Relaxed structures: Fm-3m ZrB12(100) on Pnma Na2S5(011)

4 cells of ZrB12(100) on 1 of Na2S5(011), with [001] along [100]; the film is strained by +4.8% and +2.5% in the plane and −1.5% along its normal. The learned potential PET-MAD placed the film on the substrate, for up to three pairs of terminations. DFT then relaxed up to 6 Å on each side of the interface, with the rest of the substrate held and the rest of the film rigid, and the same atoms of each slab alone.

The interface (144 B, 32 Na, 80 S and 12 Zr atoms), relaxed in r2SCAN+rVV10:
268
Lattice="7.5733 0 0 0 15.488 0 0 0 46.08" pbc="T T F"
S 6.461 11.017 6.77
S 5.112 3.135 6.928
S 7.165 12.923 7.019
S 4.283 5.028 7.066
Na 7.294 7.17 7.605
S 4.23 1.876 8.29
S 7.281 9.832 8.289
S 6.076 13.819 8.496
S 5.203 5.985 8.665
S 1.566 6.329 9.41
Na 4.173 12.025 9.447
S 2.261 14.192 9.46
Na 7.101 4.087 9.629
Na 7.517 0.325 9.8
Na 3.392 4.192 9.943
Na 3.789 8.106 9.883
S 6.038 9.826 9.936
Na 0.378 12.16 9.91
S 5.28 2.033 10.067
S 2.232 10.205 10.907
S 1.503 2.403 10.991
S 0.343 6.545 11.072
S 3.449 14.324 11.115
S 0.32 3.408 12.35
S 4.847 5.177 12.288
S 3.454 11.145 12.284
S 6.503 12.934 12.293
Na 3.783 1.382 12.424
Na 7.56 9.172 12.386
S 4.098 7.104 12.54
S 7.259 14.853 12.534
S 1.098 5.319 12.565
S 2.7 13.05 12.593
S 4.098 3.968 13.792
S 7.262 11.713 13.792
S 6.034 0.353 13.86
S 5.326 8.097 13.86
S 2.247 0.712 14.761
S 1.539 8.456 14.761
Na 7.179 6.203 14.86
Na 4.182 13.947 14.86
Na 0 2.426 15.099
Na 3.787 10.17 15.099
Na 3.392 6.394 15.339
Na 0.395 14.138 15.339
S 5.326 4.141 15.438
S 6.034 11.885 15.438
S 1.539 4.5 16.339
S 2.247 12.245 16.339
S 3.475 0.885 16.406
S 0.311 8.629 16.406
S 4.867 7.31 17.635
S 6.493 15.054 17.635
S 0.311 5.508 17.651
S 3.475 13.252 17.651
Na 3.787 3.49 17.765
Na 0 11.234 17.765
S 7.262 1.472 17.878
S 1.08 7.414 17.895
S 4.098 9.216 17.878
S 2.707 15.158 17.895
S 4.098 6.095 19.123
S 7.262 13.839 19.123
S 6.034 2.48 19.191
S 5.326 10.224 19.191
S 2.247 2.839 20.091
S 1.539 10.583 20.091
Na 4.182 0.586 20.191
Na 7.179 8.33 20.191
Na 0 4.553 20.43
Na 3.787 12.297 20.43
Na 0.395 0.777 20.67
Na 3.392 8.521 20.67
S 5.326 6.268 20.769
S 6.034 14.012 20.769
S 3.475 3.012 21.737
S 1.539 6.627 21.67
S 0.311 10.756 21.737
S 2.247 14.371 21.67
S 6.471 1.702 22.874
S 4.957 9.563 22.906
S 0.347 7.66 23.011
S 7.434 3.524 23.115
Na 7.445 13.413 23.051
S 3.437 15.336 23.064
S 2.697 1.785 23.241
Na 3.811 5.652 23.162
S 1.139 9.569 23.229
S 4.26 11.44 23.406
S 6.297 4.735 24.331
S 4.302 8.263 24.364
S 6.94 0.47 24.491
S 5.515 12.244 24.855
Na 4.452 2.94 25.275
Na 0.454 6.527 25.63
S 5.404 0.578 25.839
S 2.635 4.788 25.823
Na 7.553 10.481 25.794
S 5.737 8.22 25.852
Na 3.615 14.113 25.85
Na 0.45 3.019 25.992
S 1.888 8.774 26.774
Na 4.202 10.331 26.922
Na 3.831 6.946 27.331
S 2.313 12.428 27.537
S 3.79 4.286 27.557
S 0.021 0.869 27.677
S 0.412 13.29 27.808
S 0.939 7.509 28.147
S 2.015 0.699 28.405
S 0.441 4.377 28.477
S 6.808 10.516 28.478
B 0.551 13.654 29.683
B 5.437 10.627 29.836
B 4.346 1.522 29.944
B 0.474 3.096 29.892
B 0.486 5.663 29.909
B 1.63 6.968 29.855
B 4.407 7.446 29.893
B 4.376 9.242 29.908
B 0.444 10.817 29.896
B 1.762 14.875 29.875
B 4.318 15.177 29.92
B 1.71 1.88 29.956
Zr 2.737 4.358 29.983
B 5.312 2.883 30.127
B 5.362 6.072 30.14
Zr 6.838 8.403 30.113
Zr 2.883 12.204 30.1
B 5.299 13.812 30.096
Zr 6.737 0.657 30.165
B 1.665 9.759 30.212
B 5.301 4.466 30.849
B 5.363 12.18 30.833
B 2.999 6.926 30.945
B 0.437 12.248 30.948
B 6.795 13.649 30.883
B 6.752 3.071 31.038
B 3.004 1.974 31.08
B 6.767 5.813 31.059
B 1.687 8.292 31.097
B 3.063 9.679 31.071
B 2.997 14.745 31.067
B 1.703 0.611 31.195
B 0.399 4.423 31.204
B 6.711 10.878 31.156
B 4.146 8.318 31.342
B 4.171 0.599 31.374
B 4.274 4.454 32.241
B 2.962 5.689 32.217
B 4.286 12.195 32.226
B 6.762 1.881 32.337
B 2.967 3.209 32.294
B 6.763 7.029 32.33
B 0.497 8.327 32.336
B 2.988 10.928 32.278
B 1.65 12.212 32.254
B 2.973 13.473 32.262
B 6.78 14.787 32.268
B 0.494 0.588 32.364
B 1.626 4.452 32.382
B 6.753 9.648 32.36
B 5.452 0.586 32.467
B 5.433 8.327 32.45
B 4.306 3.193 33.516
B 4.274 5.739 33.502
B 1.727 5.803 33.539
B 0.513 7.014 33.549
B 1.69 10.898 33.517
B 4.295 10.922 33.524
Zr 6.813 12.217 33.544
B 1.684 13.5 33.519
B 4.301 13.472 33.505
B 0.476 14.725 33.537
Zr 2.926 0.555 33.614
B 0.493 1.91 33.56
B 5.495 1.954 33.581
B 1.698 3.128 33.559
B 5.482 6.962 33.572
B 0.522 9.634 33.552
B 5.467 9.675 33.594
B 5.526 14.681 33.552
Zr 6.85 4.378 33.661
Zr 2.958 8.357 33.667
B 0.481 0.582 34.772
B 5.506 0.582 34.775
B 6.782 1.887 34.784
B 2.994 3.146 34.78
B 1.72 4.454 34.775
B 4.267 4.454 34.772
B 2.995 5.759 34.784
B 6.78 7.018 34.78
B 0.481 8.326 34.772
B 5.506 8.325 34.775
B 6.782 9.631 34.784
B 2.994 10.89 34.78
B 1.72 12.197 34.775
B 4.267 12.198 34.772
B 2.995 13.503 34.784
B 6.78 14.762 34.78
B 1.734 0.582 35.98
B 4.258 0.581 35.986
B 2.995 1.897 35.965
B 6.781 3.137 35.967
B 0.471 4.452 35.986
B 5.52 4.454 35.98
B 6.782 5.769 35.965
B 2.994 7.009 35.967
B 1.734 8.326 35.98
B 4.258 8.325 35.986
B 2.995 9.641 35.965
B 6.781 10.881 35.967
B 0.471 12.196 35.986
B 5.52 12.198 35.98
B 6.782 13.513 35.965
B 2.994 14.753 35.967
Zr 6.783 0.58 36.96
Zr 2.996 4.452 36.96
Zr 6.783 8.324 36.96
Zr 2.996 12.196 36.96
B 1.735 1.918 37.233
B 4.254 1.921 37.232
B 0.471 3.114 37.231
B 5.517 3.118 37.231
B 0.468 5.793 37.232
B 5.521 5.79 37.233
B 1.73 6.99 37.231
B 4.257 6.986 37.231
B 1.735 9.662 37.233
B 4.254 9.665 37.232
B 0.471 10.858 37.231
B 5.517 10.862 37.231
B 0.468 13.537 37.232
B 5.521 13.534 37.233
B 1.73 14.734 37.231
B 4.257 14.73 37.231
B 1.522 0.583 38.403
B 4.467 0.583 38.396
B 0.68 4.455 38.396
B 5.309 4.455 38.403
B 1.522 8.327 38.403
B 4.467 8.327 38.396
B 0.68 12.199 38.396
B 5.309 12.199 38.403
B 2.995 1.56 38.652
B 6.781 3.479 38.653
B 6.782 5.432 38.652
B 2.995 7.351 38.653
B 2.995 9.304 38.652
B 6.781 11.223 38.653
B 6.782 13.177 38.652
B 2.995 15.095 38.653
B 5.94 0.578 39.345
B 2.153 4.45 39.345
B 5.94 8.322 39.345
B 2.153 12.194 39.345
B 0.048 0.581 39.35
B 6.781 2.021 39.403
B 2.996 3.016 39.414
B 3.834 4.453 39.35
B 2.995 5.893 39.403
B 6.782 6.888 39.414
B 0.048 8.325 39.35
B 6.781 9.765 39.403
B 2.996 10.761 39.414
B 3.834 12.197 39.35
B 2.995 13.637 39.403
B 6.782 14.632 39.414

The strained slab of Fm-3m ZrB12(100) alone (144 B and 12 Zr atoms), relaxed in r2SCAN+rVV10:
156
Lattice="7.5733 0 0 0 15.488 0 0 0 23.04" pbc="T T F"
B 1.901 1.629 6.779
B 3.876 1.63 6.779
B 1.906 7.102 6.8
B 3.872 7.103 6.8
B 1.888 9.313 6.782
B 3.888 9.314 6.782
B 1.923 14.786 6.798
B 3.853 14.786 6.798
B 0.666 2.781 6.992
B 5.111 2.781 6.991
B 0.679 5.926 7
B 5.099 5.925 6.998
B 0.671 10.497 6.992
B 5.106 10.497 6.993
B 0.676 13.642 6.996
B 5.1 13.642 6.997
Zr 6.674 0.529 7.077
Zr 2.889 4.297 7.105
Zr 6.675 8.259 7.084
Zr 2.889 12.066 7.104
B 6.675 2.914 7.746
B 0.498 4.348 7.739
B 5.279 4.348 7.739
B 6.675 5.831 7.699
B 6.675 10.647 7.747
B 0.5 12.065 7.737
B 5.277 12.065 7.737
B 6.675 13.577 7.686
B 1.617 0.475 8.09
B 4.16 0.475 8.09
B 1.616 8.217 8.127
B 4.161 8.218 8.127
B 2.888 1.794 8.162
B 2.889 6.898 8.198
B 2.888 9.537 8.16
B 2.889 14.646 8.207
B 6.676 6.905 9.106
B 6.675 14.653 9.09
B 0.345 0.479 9.194
B 5.432 0.479 9.194
B 6.675 1.825 9.15
B 2.889 3.075 9.243
B 1.56 4.33 9.172
B 4.217 4.33 9.172
B 0.341 8.222 9.213
B 5.437 8.222 9.213
B 6.675 9.567 9.158
B 2.889 10.819 9.238
B 1.562 12.07 9.171
B 4.216 12.07 9.171
B 2.888 5.6 9.266
B 2.888 13.348 9.277
Zr 2.889 0.647 10.419
B 0.369 1.809 10.42
B 5.408 1.808 10.421
B 1.564 3.035 10.431
B 4.213 3.034 10.431
B 1.524 5.599 10.428
B 4.253 5.6 10.426
B 0.335 6.847 10.407
B 5.442 6.849 10.407
Zr 2.889 8.384 10.43
B 0.367 9.558 10.425
B 5.41 9.557 10.427
B 1.566 10.778 10.431
B 4.211 10.777 10.431
B 1.519 13.34 10.427
B 4.258 13.341 10.426
B 0.333 14.595 10.399
B 5.444 14.596 10.4
Zr 6.675 4.129 10.485
Zr 6.675 11.869 10.494
B 0.376 0.458 11.659
B 5.402 0.457 11.662
B 6.677 1.763 11.671
B 2.889 3.022 11.667
B 1.615 4.329 11.662
B 4.162 4.33 11.659
B 2.89 5.635 11.671
B 6.675 6.894 11.667
B 0.376 8.202 11.659
B 5.402 8.201 11.662
B 6.677 9.507 11.671
B 2.889 10.766 11.667
B 1.615 12.073 11.662
B 4.162 12.074 11.659
B 2.89 13.379 11.671
B 6.675 14.638 11.667
B 1.629 0.457 12.867
B 4.153 0.456 12.873
B 2.89 1.772 12.852
B 6.676 3.013 12.854
B 0.367 4.328 12.873
B 5.415 4.329 12.867
B 6.677 5.644 12.852
B 2.89 6.885 12.854
B 1.629 8.201 12.867
B 4.153 8.2 12.873
B 2.89 9.516 12.852
B 6.676 10.757 12.854
B 0.367 12.072 12.873
B 5.415 12.073 12.867
B 6.677 13.388 12.852
B 2.89 14.629 12.854
Zr 6.678 0.456 13.848
Zr 2.891 4.328 13.848
Zr 6.678 8.2 13.848
Zr 2.891 12.072 13.848
B 1.63 1.793 14.12
B 4.149 1.796 14.119
B 0.366 2.99 14.118
B 5.412 2.994 14.118
B 0.363 5.668 14.119
B 5.416 5.665 14.12
B 1.625 6.866 14.118
B 4.152 6.862 14.118
B 1.63 9.537 14.12
B 4.149 9.54 14.119
B 0.366 10.734 14.118
B 5.412 10.738 14.118
B 0.363 13.412 14.119
B 5.416 13.409 14.12
B 1.625 14.61 14.118
B 4.152 14.606 14.118
B 1.418 0.458 15.29
B 4.362 0.459 15.283
B 0.575 4.331 15.283
B 5.204 4.33 15.29
B 1.418 8.202 15.29
B 4.362 8.203 15.283
B 0.575 12.075 15.283
B 5.204 12.074 15.29
B 2.89 1.436 15.539
B 6.676 3.355 15.54
B 6.677 5.308 15.539
B 2.89 7.227 15.54
B 2.89 9.18 15.539
B 6.676 11.099 15.54
B 6.677 13.052 15.539
B 2.89 14.971 15.54
B 5.835 0.454 16.232
B 7.516 0.457 16.238
B 2.048 4.326 16.232
B 3.73 4.329 16.238
B 5.835 8.198 16.232
B 7.516 8.201 16.238
B 2.048 12.07 16.232
B 3.73 12.073 16.238
B 6.676 1.896 16.29
B 2.891 2.892 16.301
B 2.89 5.769 16.29
B 6.678 6.764 16.301
B 6.676 9.64 16.29
B 2.891 10.636 16.301
B 2.89 13.512 16.29
B 6.678 14.508 16.301

The interface (144 B, 32 Na, 80 S and 12 Zr atoms), relaxed in r2SCAN+rVV10:
268
Lattice="7.5733 0 0 0 15.488 0 0 0 46.08" pbc="T T F"
S 6.461 11.017 6.581
S 5.112 3.135 6.739
S 7.165 12.923 6.83
S 4.283 5.028 6.877
Na 7.294 7.17 7.416
S 4.23 1.876 8.101
S 7.281 9.832 8.1
S 6.076 13.819 8.307
S 5.203 5.985 8.476
S 1.566 6.329 9.221
Na 4.173 12.025 9.258
S 2.261 14.192 9.271
Na 7.101 4.087 9.44
Na 7.517 0.325 9.611
Na 3.789 8.106 9.693
S 6.038 9.826 9.747
Na 0.378 12.16 9.721
Na 3.392 4.192 9.754
S 5.28 2.033 9.878
S 2.232 10.205 10.718
S 1.503 2.403 10.802
S 0.343 6.545 10.883
S 3.449 14.324 10.926
S 4.847 5.177 12.099
S 3.454 11.145 12.095
S 6.503 12.934 12.104
Na 3.783 1.382 12.235
S 0.32 3.408 12.161
Na 7.56 9.172 12.197
S 7.259 14.853 12.345
S 1.098 5.319 12.376
S 4.098 7.104 12.351
S 2.7 13.05 12.404
S 4.098 3.968 13.603
S 7.262 11.713 13.603
S 6.034 0.353 13.671
S 5.326 8.097 13.671
S 2.247 0.712 14.572
S 1.539 8.456 14.572
Na 7.179 6.203 14.671
Na 4.182 13.947 14.671
Na 0 2.426 14.91
Na 3.787 10.17 14.91
Na 3.392 6.394 15.15
Na 0.395 14.138 15.15
S 5.326 4.141 15.249
S 6.034 11.885 15.249
S 1.539 4.5 16.15
S 2.247 12.245 16.15
S 3.475 0.885 16.217
S 0.311 8.629 16.217
S 4.867 7.31 17.446
S 6.493 15.054 17.446
S 0.311 5.508 17.462
S 3.475 13.252 17.462
Na 3.787 3.49 17.576
Na 0 11.234 17.576
S 7.262 1.472 17.689
S 1.08 7.414 17.706
S 4.098 9.216 17.689
S 2.707 15.158 17.706
S 4.098 6.095 18.934
S 7.262 13.839 18.934
S 6.034 2.48 19.002
S 5.326 10.224 19.002
S 2.247 2.839 19.902
S 1.539 10.583 19.902
Na 4.182 0.586 20.002
Na 7.179 8.33 20.002
Na 0 4.553 20.241
Na 3.787 12.297 20.241
Na 0.395 0.777 20.481
Na 3.392 8.521 20.481
S 5.326 6.268 20.58
S 6.034 14.012 20.58
S 3.475 3.012 21.548
S 1.539 6.627 21.481
S 0.311 10.756 21.548
S 2.247 14.371 21.481
S 6.539 1.732 22.744
S 0.302 7.632 22.785
S 4.832 9.469 22.782
S 3.493 15.375 22.776
S 2.701 1.789 23.038
Na 3.72 5.575 22.971
S 1.083 9.54 23.045
Na 0.108 13.331 22.997
S 7.167 3.665 23.074
S 4.24 11.407 23.117
S 7.357 0.514 24.203
S 4.003 8.272 24.246
S 5.891 4.478 24.491
S 5.53 12.226 24.517
S 1.976 4.568 25.118
S 1.867 12.353 25.176
Na 4.154 2.562 25.338
Na 7.504 6.482 25.381
Na 3.921 14.267 25.388
Na 7.355 10.421 25.459
S 6.108 0.591 25.855
S 5.315 8.39 25.871
S 3.223 4.853 26.733
S 0.701 12.849 26.818
Na 4.041 10.963 26.922
Na 7.407 2.911 26.973
Na 4.116 7.195 28.038
S 2.563 3.389 28.091
S 1.23 11.279 28.117
S 0.906 6.877 28.319
S 3.076 14.644 28.32
S 4.73 0.652 28.407
S 6.871 8.397 28.404
B 2.006 4.115 29.646
B 1.983 11.874 29.642
B 2.059 7.199 29.733
B 1.88 15.001 29.666
B 5.865 0.278 29.783
B 5.842 3.196 29.826
B 5.749 8.043 29.835
B 5.686 10.948 29.838
B 6.657 1.782 29.892
B 1.08 5.612 29.916
B 4.894 9.52 29.867
B 2.871 13.377 29.912
B 4.828 1.832 29.999
B 2.816 5.758 30.001
B 6.703 9.562 30.041
B 1.145 13.573 30.001
B 1.951 0.836 30.719
B 5.754 4.643 30.677
B 2.026 8.561 30.74
B 5.794 12.396 30.674
B 1.942 2.792 30.768
B 5.756 6.633 30.76
B 2.035 10.544 30.761
B 5.791 14.396 30.759
B 7.265 13.377 30.938
B 0.488 1.785 31.004
B 3.429 1.793 31.039
B 4.272 5.614 30.964
B 7.234 5.605 30.971
B 3.485 9.532 30.991
B 4.307 13.364 30.967
B 0.547 9.54 31.061
B 0.73 0.425 32.125
B 3.203 0.404 32.119
B 0.695 3.109 32.136
B 3.23 3.131 32.133
B 4.475 4.309 32.114
B 7.037 4.295 32.105
B 4.473 6.956 32.131
B 7.074 6.961 32.125
B 0.763 8.146 32.131
B 3.264 8.18 32.129
B 0.759 10.895 32.133
B 3.289 10.853 32.133
B 4.517 12.044 32.098
B 7.09 12.077 32.113
B 4.471 14.713 32.121
B 7.085 14.692 32.128
Zr 5.748 1.59 32.302
Zr 5.786 9.333 32.317
Zr 1.965 5.775 32.381
Zr 2.029 13.46 32.388
B 3.24 1.757 33.325
B 1.972 3.101 33.349
B 5.764 4.275 33.325
B 5.779 6.954 33.342
B 0.73 9.512 33.312
B 5.793 12.017 33.319
B 5.776 14.703 33.332
B 1.978 0.441 33.367
B 0.722 1.758 33.354
B 4.526 5.634 33.373
B 7.013 5.624 33.359
B 2.004 8.193 33.369
B 3.258 9.507 33.36
B 2.012 10.845 33.354
B 4.542 13.371 33.356
B 7.02 13.381 33.383
B 5.778 0.454 34.527
B 4.503 1.754 34.532
B 7.055 1.757 34.536
B 5.78 3.057 34.522
B 1.991 4.326 34.527
B 0.717 5.626 34.532
B 3.268 5.629 34.536
B 1.993 6.929 34.522
B 5.778 8.198 34.527
B 4.503 9.498 34.532
B 7.055 9.501 34.536
B 5.78 10.801 34.522
B 1.991 12.07 34.527
B 0.717 13.37 34.532
B 3.268 13.373 34.536
B 1.993 14.673 34.522
B 4.481 0.439 35.768
B 7.077 0.439 35.766
B 4.484 3.076 35.765
B 7.072 3.077 35.767
B 0.694 4.311 35.768
B 3.291 4.311 35.766
B 0.698 6.949 35.765
B 3.286 6.949 35.767
B 4.481 8.183 35.768
B 7.077 8.183 35.766
B 4.484 10.82 35.765
B 7.072 10.821 35.767
B 0.694 12.055 35.768
B 3.291 12.055 35.766
B 0.698 14.692 35.765
B 3.286 14.694 35.767
Zr 1.995 1.778 35.902
Zr 5.782 5.651 35.902
Zr 1.995 9.522 35.902
Zr 5.782 13.395 35.902
B 5.778 0.446 37
B 4.489 1.759 36.99
B 7.067 1.759 36.991
B 5.777 3.066 37.001
B 1.991 4.318 37
B 0.702 5.632 36.99
B 3.28 5.631 36.991
B 1.991 6.938 37.001
B 5.778 8.19 37
B 4.489 9.504 36.99
B 7.067 9.503 36.991
B 5.777 10.81 37.001
B 1.991 12.062 37
B 0.702 13.376 36.99
B 3.28 13.375 36.991
B 1.991 14.682 37.001
B 1.992 0.415 38.256
B 0.688 1.758 38.267
B 3.297 1.757 38.265
B 1.993 3.098 38.257
B 5.778 4.287 38.256
B 4.475 5.63 38.267
B 7.084 5.629 38.265
B 5.779 6.97 38.257
B 1.992 8.159 38.256
B 0.688 9.502 38.267
B 3.297 9.501 38.265
B 1.993 10.842 38.257
B 5.778 12.031 38.256
B 4.475 13.374 38.267
B 7.084 13.373 38.265
B 5.779 14.714 38.257
Zr 5.776 1.757 39.084
Zr 1.989 5.629 39.084
Zr 5.776 9.501 39.084
Zr 1.989 13.373 39.084
B 0.654 0.395 39.322
B 3.329 0.397 39.32
B 0.655 3.124 39.319
B 3.33 3.117 39.322
B 4.441 4.267 39.322
B 7.116 4.269 39.32
B 4.441 6.996 39.319
B 7.117 6.989 39.322
B 0.654 8.139 39.322
B 3.329 8.141 39.32
B 0.655 10.868 39.319
B 3.33 10.861 39.322
B 4.441 12.011 39.322
B 7.116 12.013 39.32
B 4.441 14.74 39.319
B 7.117 14.733 39.322

The strained slab of Fm-3m ZrB12(100) alone (144 B and 12 Zr atoms), relaxed in r2SCAN+rVV10:
156
Lattice="7.5733 0 0 0 15.488 0 0 0 23.04" pbc="T T F"
B 5.776 0.242 6.863
B 4.933 1.658 6.862
B 6.616 1.658 6.856
B 5.776 3.074 6.865
B 1.989 4.114 6.863
B 1.147 5.53 6.862
B 2.83 5.53 6.856
B 1.989 6.945 6.865
B 5.776 7.986 6.863
B 4.934 9.402 6.862
B 6.616 9.402 6.856
B 5.776 10.817 6.865
B 1.989 11.858 6.863
B 1.147 13.274 6.862
B 2.83 13.274 6.856
B 1.989 14.69 6.865
B 1.987 0.671 7.61
B 1.987 2.645 7.609
B 5.774 4.543 7.61
B 5.774 6.517 7.609
B 1.987 8.415 7.61
B 1.987 10.389 7.609
B 5.774 12.287 7.61
B 5.774 14.261 7.609
B 0.52 1.659 7.818
B 3.456 1.658 7.823
B 4.306 5.531 7.818
B 7.243 5.53 7.823
B 0.52 9.403 7.818
B 3.456 9.402 7.823
B 4.306 13.275 7.818
B 7.243 13.274 7.823
B 0.707 0.338 9.007
B 3.264 0.335 9.006
B 0.71 2.979 9.008
B 3.262 2.982 9.008
B 4.494 4.21 9.007
B 7.051 4.207 9.006
B 4.497 6.851 9.008
B 7.048 6.854 9.007
B 0.707 8.082 9.007
B 3.264 8.079 9.006
B 0.71 10.723 9.008
B 3.262 10.726 9.008
B 4.494 11.954 9.007
B 7.051 11.951 9.007
B 4.496 14.595 9.008
B 7.049 14.598 9.008
Zr 5.774 1.653 9.315
Zr 1.987 5.526 9.315
Zr 5.774 9.398 9.315
Zr 1.987 13.269 9.315
B 1.986 0.318 10.238
B 1.986 2.995 10.242
B 5.773 4.19 10.238
B 5.773 6.867 10.242
B 1.986 8.062 10.238
B 1.986 10.739 10.242
B 5.773 11.934 10.238
B 5.773 14.611 10.242
B 0.75 1.658 10.284
B 3.224 1.657 10.28
B 4.537 5.53 10.284
B 7.01 5.529 10.28
B 0.75 9.402 10.284
B 3.224 9.401 10.28
B 4.537 13.274 10.284
B 7.011 13.273 10.28
B 5.772 0.355 11.437
B 4.497 1.656 11.442
B 7.048 1.659 11.446
B 5.774 2.958 11.432
B 1.985 4.227 11.437
B 0.71 5.528 11.442
B 3.261 5.531 11.446
B 1.987 6.83 11.432
B 5.772 8.099 11.437
B 4.497 9.4 11.442
B 7.048 9.403 11.446
B 5.774 10.702 11.432
B 1.985 11.971 11.437
B 0.71 13.272 11.442
B 3.261 13.275 11.446
B 1.987 14.574 11.432
B 4.474 0.341 12.678
B 7.071 0.341 12.676
B 4.478 2.978 12.675
B 7.066 2.979 12.677
B 0.688 4.213 12.678
B 3.284 4.213 12.676
B 0.691 6.85 12.675
B 3.279 6.851 12.677
B 4.474 8.085 12.678
B 7.071 8.085 12.676
B 4.478 10.722 12.675
B 7.066 10.723 12.677
B 0.688 11.957 12.678
B 3.284 11.957 12.676
B 0.691 14.594 12.675
B 3.279 14.595 12.677
Zr 1.989 1.68 12.812
Zr 5.776 5.552 12.812
Zr 1.989 9.424 12.812
Zr 5.776 13.296 12.812
B 5.772 0.348 13.91
B 4.482 1.661 13.9
B 7.06 1.66 13.901
B 5.771 2.968 13.911
B 1.985 4.22 13.91
B 0.696 5.533 13.9
B 3.274 5.532 13.901
B 1.984 6.84 13.911
B 5.772 8.092 13.91
B 4.482 9.405 13.9
B 7.06 9.404 13.901
B 5.771 10.712 13.911
B 1.985 11.964 13.91
B 0.696 13.277 13.9
B 3.274 13.277 13.901
B 1.984 14.584 13.911
B 1.985 0.316 15.166
B 0.682 1.66 15.177
B 3.291 1.658 15.175
B 1.986 3 15.167
B 5.772 4.188 15.166
B 4.468 5.532 15.177
B 7.077 5.53 15.175
B 5.773 6.872 15.167
B 1.985 8.06 15.166
B 0.682 9.404 15.177
B 3.291 9.402 15.175
B 1.986 10.744 15.167
B 5.772 11.932 15.166
B 4.468 13.276 15.177
B 7.077 13.274 15.175
B 5.773 14.616 15.167
Zr 5.769 1.659 15.994
Zr 1.983 5.531 15.994
Zr 5.769 9.403 15.994
Zr 1.983 13.275 15.994
B 0.648 0.297 16.232
B 3.323 0.299 16.23
B 0.648 3.026 16.229
B 3.324 3.018 16.232
B 4.435 4.169 16.232
B 7.11 4.171 16.23
B 4.435 6.898 16.229
B 7.11 6.89 16.232
B 0.648 8.041 16.232
B 3.323 8.043 16.23
B 0.648 10.77 16.229
B 3.324 10.762 16.232
B 4.435 11.913 16.232
B 7.11 11.915 16.23
B 4.435 14.642 16.229
B 7.11 14.634 16.232
